Relaxed structures from a DFT study of the etch step (*O)2Si(CH3)2 + H2O(g) → (*O)2Si(CH3)(OH) + CH4(g) (H2O replacing CH3) on amorphous SiO2 with 4.1 Si-CH3 per nm²

They can include metastable forms, forms that only their symmetry keeps from distorting, and reference structures, such as a clean host or a free molecule. Many lattices were held, and may come from another functional. Learned potentials proposed many of the starting structures, and made any amorphous part.

A slab (6 C, 26 H, 55 O and 29 Si atoms), relaxed in r2SCAN+rVV10 with the first 34 atoms held:
116
Lattice="12.0481 0 0 -0.1842 12.0409 0 0 0 25" pbc="T T F"
H 6.495 8.504 6
H 1.397 2.37 6.221
H 5.891 4.253 6.189
H 11.44 11.547 6.235
O 0.269 11.591 6.618
O 0.771 2.226 6.933
O 8.161 3.645 7.092
H 10.633 4.226 7.212
Si 6.606 3.958 7.436
Si 6.571 8.685 7.449
Si 0.771 0.764 7.654
O 7.192 10.182 7.744
H 2.94 4.14 7.884
Si 9.444 3.98 8.027
O 5.941 2.668 8.148
O 7.549 7.546 8.092
O 5.076 8.57 8.086
O 2.237 0.405 8.21
O 6.488 5.182 8.481
O 9.145 0.083 8.704
O 11.695 0.874 8.784
O 9.067 5.368 8.81
O 3.884 10.753 8.875
O 9.703 2.679 8.951
Si 7.654 6.183 8.968
Si 7.948 10.878 9.001
Si 3.326 0.06 9.347
Si 10.2 1.178 9.301
Si 4.285 9.267 9.312
O 8.806 9.659 9.647
O 2.968 8.441 9.835
O 6.863 11.426 10.101
O 5.329 9.28 10.562
O 2.308 11.819 10.685
Si 2.997 4.303 9.334
O 2.984 5.897 9.481
O 4.468 1.165 9.658
Si 5.356 2.519 9.666
O 4.366 3.747 9.989
O 1.777 3.62 10.162
O 7.329 6.455 10.529
Si 2.848 7.031 10.594
O 6.514 2.622 10.811
O 10.334 1.087 10.902
Si 9.229 9.487 11.202
O 1.416 6.821 11.334
O 10.708 10.05 11.438
O 11.704 3.275 11.577
O 4.146 7.028 11.584
Si 1.275 3.336 11.679
O 9.051 7.973 11.711
Si 7.107 11.449 11.714
O 9.013 3.142 11.825
Si 10.437 2.335 11.934
Si 4.98 8.4 11.916
Si 7.569 2.399 12.024
Si 7.705 7.098 11.96
Si 2.031 0.319 12.134
O 7.93 0.834 12.058
O 8.207 10.35 12.093
O 1.974 1.956 12.216
O 0.345 11.854 12.365
O 6.423 7.962 12.513
O 1.656 4.596 12.668
Si 1.171 6.158 12.802
O 3.967 9.251 12.845
Si 11.456 10.612 12.755
O 5.894 11.212 12.755
O 8.059 5.999 13.073
O 0.32 9.354 13.206
O 2.807 11.672 13.248
O 10.739 1.781 13.41
O 7.032 2.712 13.527
O 11.729 6.194 13.452
H 5.375 5.019 13.659
O 1.96 7.207 13.788
Si 3.391 10.312 13.933
O 10.409 11.202 13.862
H 3.79 4.338 14.053
H 8.854 3.495 14.283
H 10.388 4.275 14.264
Si 1.169 8.552 14.328
C 4.588 4.985 14.414
Si 6.011 11.175 14.421
Si 10.314 0.66 14.505
Si 8.598 5.881 14.612
H 4.182 5.984 14.584
H 8.314 10.266 14.656
O 8.752 0.976 14.837
C 9.43 4.254 14.786
O 6.216 0.659 14.944
Si 7.338 1.813 14.896
H 7.066 9.036 14.878
O 2.27 9.589 14.859
Si 11.342 6.642 15.015
O 9.754 6.976 14.989
O 4.574 10.648 14.95
C 7.327 10.08 15.076
H 4.977 4.567 15.345
H 6.476 5.992 15.296
O 0.089 8.026 15.405
O 7.361 6.177 15.627
H 0.355 0.768 15.775
H 9.602 3.966 15.823
H 11.96 4.368 15.855
C 11.338 0.829 16.02
C 11.942 5.388 16.239
H 7.377 10.206 16.162
H 7.281 3.872 16.332
C 7.14 2.798 16.438
H 11.158 1.787 16.516
H 0.913 5.662 16.524
H 11.116 0.029 16.732
H 6.129 2.623 16.816
H 11.336 5.402 17.149
H 7.838 2.437 17.2

A slab (6 C, 26 H, 55 O and 29 Si atoms), relaxed in r2SCAN+rVV10 with the first 34 atoms held:
116
Lattice="12.0481 0 0 -0.1842 12.0409 0 0 0 25" pbc="T T F"
H 6.495 8.504 6
H 1.397 2.37 6.221
H 5.891 4.253 6.189
H 11.44 11.547 6.235
O 0.269 11.591 6.618
O 0.771 2.226 6.933
O 8.161 3.645 7.092
H 10.633 4.226 7.212
Si 6.606 3.958 7.436
Si 6.571 8.685 7.449
Si 0.771 0.764 7.654
O 7.192 10.182 7.744
H 2.94 4.14 7.884
Si 9.444 3.98 8.027
O 5.941 2.668 8.148
O 7.549 7.546 8.092
O 5.076 8.57 8.086
O 2.237 0.405 8.21
O 6.488 5.182 8.481
O 9.145 0.083 8.704
O 11.695 0.874 8.784
O 9.067 5.368 8.81
O 3.884 10.753 8.875
O 9.703 2.679 8.951
Si 7.654 6.183 8.968
Si 7.948 10.878 9.001
Si 3.326 0.06 9.347
Si 10.2 1.178 9.301
Si 4.285 9.267 9.312
O 8.806 9.659 9.647
O 2.968 8.441 9.835
O 6.863 11.426 10.101
O 5.329 9.28 10.562
O 2.308 11.819 10.685
Si 2.995 4.302 9.335
O 2.982 5.897 9.477
O 4.469 1.165 9.659
Si 5.356 2.519 9.667
O 4.366 3.746 9.987
O 1.777 3.624 10.17
O 7.335 6.452 10.531
Si 2.85 7.029 10.591
O 6.516 2.626 10.811
O 10.334 1.084 10.903
Si 9.225 9.488 11.203
O 1.421 6.818 11.338
O 10.706 10.05 11.434
O 11.709 3.269 11.59
O 4.15 7.025 11.578
Si 1.28 3.335 11.688
O 9.048 7.976 11.717
Si 7.104 11.453 11.712
O 9.019 3.14 11.825
Si 10.441 2.327 11.942
Si 4.981 8.396 11.914
Si 7.571 2.407 12.027
Si 7.707 7.091 11.965
Si 2.032 0.318 12.134
O 7.919 0.838 12.066
O 8.203 10.354 12.094
O 1.976 1.952 12.218
O 0.348 11.848 12.368
O 6.424 7.961 12.513
O 1.662 4.594 12.68
O 5.882 11.213 12.743
Si 1.178 6.154 12.804
O 3.964 9.245 12.844
Si 11.452 10.611 12.752
O 8.068 6.005 13.086
O 0.312 9.347 13.204
O 2.81 11.669 13.246
O 10.737 1.769 13.416
O 11.729 6.201 13.447
O 7.045 2.73 13.533
O 1.961 7.202 13.795
Si 3.39 10.309 13.929
O 10.401 11.196 13.855
H 10.396 4.318 14.186
H 8.899 3.478 14.297
Si 1.172 8.55 14.319
Si 5.998 11.19 14.407
Si 10.311 0.649 14.517
Si 8.576 5.865 14.639
H 7.113 9.08 14.713
H 8.32 10.365 14.695
O 8.747 0.975 14.839
C 9.474 4.259 14.767
O 6.197 0.674 14.921
Si 7.338 1.811 14.891
O 2.265 9.591 14.857
O 4.573 10.645 14.947
Si 11.339 6.636 15.007
O 9.749 6.983 15.001
C 7.325 10.099 15.046
O 0.085 8.03 15.402
H 6.322 5.463 15.519
H 6.756 7.169 15.628
H 0.329 0.649 15.832
H 9.725 3.965 15.786
C 7.137 6.151 15.756
H -0.048 4.381 15.855
C 11.313 0.796 16.043
H 7.315 10.123 16.14
C 11.951 5.4 16.24
H 9.525 9.024 16.23
H 11.19 1.776 16.51
C 7.106 2.752 16.451
H 6.082 3.136 16.483
H 0.911 5.7 16.54
H 7.788 3.578 16.632
H 10.926 9.271 16.707
H 10.999 0.027 16.756
H 7.4 6.026 16.81
O 10.016 9.536 16.883
H 11.332 5.397 17.142
H 7.208 2.036 17.273

A slab (5 C, 22 H, 55 O and 29 Si atoms), relaxed in r2SCAN+rVV10 with the first 34 atoms held:
111
Lattice="12.0481 0 0 -0.1842 12.0409 0 0 0 25" pbc="T T F"
H 6.495 8.504 6
H 1.397 2.37 6.221
H 5.891 4.253 6.189
H 11.44 11.547 6.235
O 0.269 11.591 6.618
O 0.771 2.226 6.933
O 8.161 3.645 7.092
H 10.633 4.226 7.212
Si 6.606 3.958 7.436
Si 6.571 8.685 7.449
Si 0.771 0.764 7.654
O 7.192 10.182 7.744
H 2.94 4.14 7.884
Si 9.444 3.98 8.027
O 5.941 2.668 8.148
O 7.549 7.546 8.092
O 5.076 8.57 8.086
O 2.237 0.405 8.21
O 6.488 5.182 8.481
O 9.145 0.083 8.704
O 11.695 0.874 8.784
O 9.067 5.368 8.81
O 3.884 10.753 8.875
O 9.703 2.679 8.951
Si 7.654 6.183 8.968
Si 7.948 10.878 9.001
Si 3.326 0.06 9.347
Si 10.2 1.178 9.301
Si 4.285 9.267 9.312
O 8.806 9.659 9.647
O 2.968 8.441 9.835
O 6.863 11.426 10.101
O 5.329 9.28 10.562
O 2.308 11.819 10.685
Si 3.013 4.297 9.327
O 3.02 5.893 9.458
O 4.47 1.163 9.658
Si 5.362 2.514 9.667
O 4.377 3.744 9.99
O 1.795 3.606 10.148
O 7.304 6.462 10.516
Si 2.858 7.021 10.57
O 6.52 2.617 10.806
O 10.33 1.098 10.906
Si 9.192 9.481 11.215
O 1.408 6.797 11.267
O 11.711 3.284 11.536
O 10.671 10.03 11.48
O 4.136 7.028 11.582
Si 1.28 3.32 11.66
O 9.016 7.966 11.731
Si 7.091 11.478 11.715
O 9.013 3.167 11.783
Si 10.433 2.37 11.918
Si 4.975 8.396 11.918
Si 7.577 2.432 12.026
Si 7.681 7.071 11.955
Si 1.997 0.298 12.128
O 7.922 0.856 12.086
O 8.166 10.351 12.099
O 1.951 1.934 12.213
O 0.308 11.837 12.34
O 6.41 7.94 12.525
O 1.671 4.582 12.644
Si 1.151 6.132 12.726
O 5.851 11.26 12.732
Si 11.408 10.624 12.787
O 3.979 9.241 12.872
O 8.03 5.919 13.014
O 11.679 6.16 13.308
O 0.237 9.37 13.313
O 2.729 11.618 13.259
O 10.741 1.854 13.411
O 7.047 2.792 13.517
O 1.913 7.179 13.728
O 10.369 11.268 13.871
Si 3.353 10.281 13.952
Si 1.121 8.487 14.342
Si 5.955 11.263 14.397
Si 10.311 0.737 14.504
Si 8.477 5.735 14.564
O 9.087 4.214 14.684
H 7.081 9.144 14.7
H 8.275 10.435 14.745
O 6.213 0.749 14.895
O 8.766 1.071 14.874
Si 7.353 1.905 14.883
Si 11.301 6.483 14.888
O 2.257 9.5 14.876
O 4.526 10.722 14.946
O 9.705 6.75 14.964
C 7.268 10.161 15.054
H 9.799 4.088 15.316
H 6.178 5.455 15.333
H 11.773 4.106 15.425
O 0.052 7.837 15.381
H 6.721 7.122 15.519
C 7.023 6.078 15.635
H 0.371 0.788 15.746
C 11.867 5.067 15.943
C 11.361 0.888 16.006
H 7.217 10.16 16.147
H 0.883 5.189 16.169
H 11.226 1.851 16.505
C 7.101 2.786 16.479
H 6.156 3.334 16.471
H 11.121 0.102 16.727
H 7.225 5.903 16.694
H 7.895 3.472 16.764
H 11.341 5.018 16.901
H 7.016 2.012 17.249

A slab (5 C, 22 H, 55 O and 29 Si atoms), relaxed in r2SCAN+rVV10 with the first 34 atoms held:
111
Lattice="12.0481 0 0 -0.1842 12.0409 0 0 0 25" pbc="T T F"
H 6.495 8.504 6
H 1.397 2.37 6.221
H 5.891 4.253 6.189
H 11.44 11.547 6.236
O 0.269 11.59 6.618
O 0.771 2.226 6.933
O 8.161 3.645 7.092
H 10.634 4.226 7.212
Si 6.606 3.958 7.436
Si 6.571 8.685 7.449
Si 0.771 0.764 7.654
O 7.192 10.182 7.744
H 2.94 4.14 7.884
Si 9.444 3.98 8.027
O 5.941 2.668 8.148
O 7.549 7.546 8.092
O 5.076 8.57 8.086
O 2.237 0.405 8.21
O 6.488 5.182 8.481
O 9.145 0.083 8.704
O 11.695 0.874 8.784
O 9.067 5.368 8.81
O 3.884 10.753 8.875
O 9.703 2.679 8.951
Si 7.654 6.183 8.968
Si 7.948 10.878 9
Si 3.326 0.06 9.346
Si 10.2 1.178 9.301
Si 4.285 9.267 9.312
O 8.806 9.659 9.647
O 2.968 8.441 9.835
O 6.863 11.426 10.101
O 5.329 9.28 10.562
O 2.308 11.819 10.685
Si 3.016 4.297 9.33
O 3.01 5.892 9.469
O 4.475 1.163 9.663
Si 5.369 2.515 9.671
O 4.385 3.746 9.993
O 1.803 3.594 10.149
O 7.303 6.464 10.516
Si 2.851 7.023 10.581
O 6.54 2.627 10.81
O 10.326 1.085 10.905
Si 9.203 9.48 11.211
O 1.407 6.795 11.289
O 11.728 3.259 11.544
O 10.684 10.026 11.468
O 4.135 7.031 11.585
Si 1.3 3.315 11.666
O 9.022 7.966 11.718
Si 7.094 11.464 11.715
Si 10.472 2.326 11.935
O 9.045 3.151 11.879
Si 4.967 8.402 11.919
Si 7.581 2.408 12.039
Si 7.674 7.093 11.95
Si 2.005 0.294 12.132
O 7.936 0.843 12.063
O 8.176 10.346 12.098
O 1.968 1.929 12.218
O 0.315 11.832 12.334
O 6.408 7.966 12.518
O 1.688 4.576 12.643
O 5.863 11.265 12.745
Si 1.159 6.123 12.752
Si 11.433 10.601 12.777
O 3.972 9.25 12.867
O 8.002 5.962 13.031
O 0.277 9.349 13.276
O 2.737 11.622 13.265
O 10.774 1.812 13.425
O 11.696 6.13 13.352
O 7.071 2.756 13.54
H 9.204 3.887 13.744
O 1.933 7.169 13.745
O 10.398 11.227 13.874
Si 3.353 10.282 13.958
Si 1.134 8.479 14.344
Si 5.964 11.245 14.412
Si 10.338 0.688 14.52
O 9.17 4.282 14.627
Si 8.5 5.775 14.573
H 7.052 9.11 14.707
H 8.274 10.375 14.732
O 8.779 1.009 14.836
O 6.223 0.727 14.934
Si 7.381 1.86 14.909
Si 11.301 6.485 14.932
O 2.259 9.504 14.881
O 9.71 6.811 14.955
O 4.529 10.713 14.951
C 7.266 10.123 15.055
H 6.226 5.471 15.426
O 0.058 7.857 15.381
H 11.457 4.164 15.704
C 7.096 6.063 15.719
H 6.812 7.118 15.68
H 0.374 0.73 15.806
C 11.358 0.834 16.038
C 11.839 5.126 16.049
H 0.884 5.083 16.078
H 7.229 10.126 16.149
H 11.207 1.802 16.523
C 7.242 2.772 16.494
H 6.325 3.363 16.538
H 8.094 3.42 16.691
H 11.095 0.05 16.753
H 7.348 5.827 16.755
H 11.487 5.296 17.07
H 7.182 2.018 17.285

A slab (5 C, 22 H, 55 O and 29 Si atoms), relaxed in r2SCAN+rVV10 with the first 34 atoms held:
111
Lattice="12.0481 0 0 -0.1842 12.0409 0 0 0 25" pbc="T T F"
H 6.495 8.504 6
H 1.397 2.37 6.221
H 5.891 4.253 6.189
H 11.44 11.547 6.235
O 0.269 11.591 6.618
O 0.771 2.226 6.933
O 8.161 3.645 7.092
H 10.633 4.226 7.212
Si 6.606 3.958 7.436
Si 6.571 8.685 7.449
Si 0.771 0.764 7.654
O 7.192 10.182 7.744
H 2.94 4.14 7.884
Si 9.444 3.98 8.027
O 5.941 2.668 8.148
O 7.549 7.546 8.092
O 5.076 8.57 8.086
O 2.237 0.405 8.21
O 6.488 5.182 8.481
O 9.145 0.083 8.704
O 11.695 0.874 8.784
O 9.067 5.368 8.81
O 3.884 10.753 8.875
O 9.703 2.679 8.951
Si 7.654 6.183 8.968
Si 7.948 10.878 9.001
Si 3.326 0.06 9.347
Si 10.2 1.178 9.301
Si 4.285 9.267 9.312
O 8.806 9.659 9.647
O 2.968 8.441 9.835
O 6.863 11.426 10.101
O 5.329 9.28 10.562
O 2.308 11.819 10.685
Si 2.996 4.303 9.335
O 2.984 5.898 9.481
O 4.469 1.165 9.658
Si 5.356 2.519 9.666
O 4.367 3.747 9.987
O 1.778 3.622 10.168
O 7.328 6.457 10.527
Si 2.848 7.031 10.595
O 6.516 2.622 10.81
O 10.337 1.089 10.902
Si 9.229 9.487 11.202
O 1.42 6.818 11.341
O 10.709 10.047 11.437
O 11.71 3.278 11.588
O 4.147 7.028 11.584
Si 1.282 3.338 11.687
O 9.048 7.973 11.713
Si 7.107 11.451 11.714
O 9.016 3.143 11.827
Si 10.441 2.336 11.937
Si 4.979 8.401 11.916
Si 7.57 2.402 12.024
Si 7.704 7.097 11.958
Si 2.031 0.318 12.134
O 7.928 0.836 12.06
O 8.208 10.352 12.092
O 1.974 1.953 12.217
O 0.345 11.851 12.365
O 6.422 7.96 12.515
O 1.672 4.594 12.677
Si 1.181 6.153 12.81
O 3.966 9.25 12.846
Si 11.458 10.608 12.754
O 5.894 11.21 12.753
O 8.059 5.994 13.068
O 0.324 9.351 13.203
O 2.806 11.67 13.248
O 10.738 1.777 13.411
O 7.036 2.716 13.529
O 11.736 6.186 13.458
O 1.966 7.203 13.797
Si 3.391 10.312 13.934
O 10.409 11.197 13.861
H 8.869 3.484 14.284
H 10.4 4.27 14.276
Si 1.171 8.549 14.328
Si 6.009 11.176 14.418
Si 10.314 0.655 14.505
Si 8.601 5.869 14.602
H 8.313 10.27 14.654
O 8.753 0.974 14.839
C 9.438 4.247 14.789
O 6.215 0.661 14.938
Si 7.339 1.813 14.896
H 7.068 9.04 14.877
O 2.269 9.59 14.862
Si 11.342 6.642 15.016
O 9.75 6.969 14.986
O 4.574 10.649 14.95
C 7.327 10.084 15.074
H 6.468 6.033 15.253
O 0.084 8.029 15.402
O 7.351 6.15 15.614
H 0.354 0.729 15.773
H 9.601 3.963 15.829
H 11.964 4.377 15.881
C 11.34 0.818 16.019
H 7.377 10.211 16.161
H 7.277 3.872 16.33
C 11.935 5.4 16.255
C 7.133 2.799 16.436
H 11.183 1.784 16.506
H 0.899 5.684 16.555
H 11.1 0.031 16.739
H 6.116 2.628 16.801
H 7.82 2.436 17.206
H 11.314 5.418 17.155
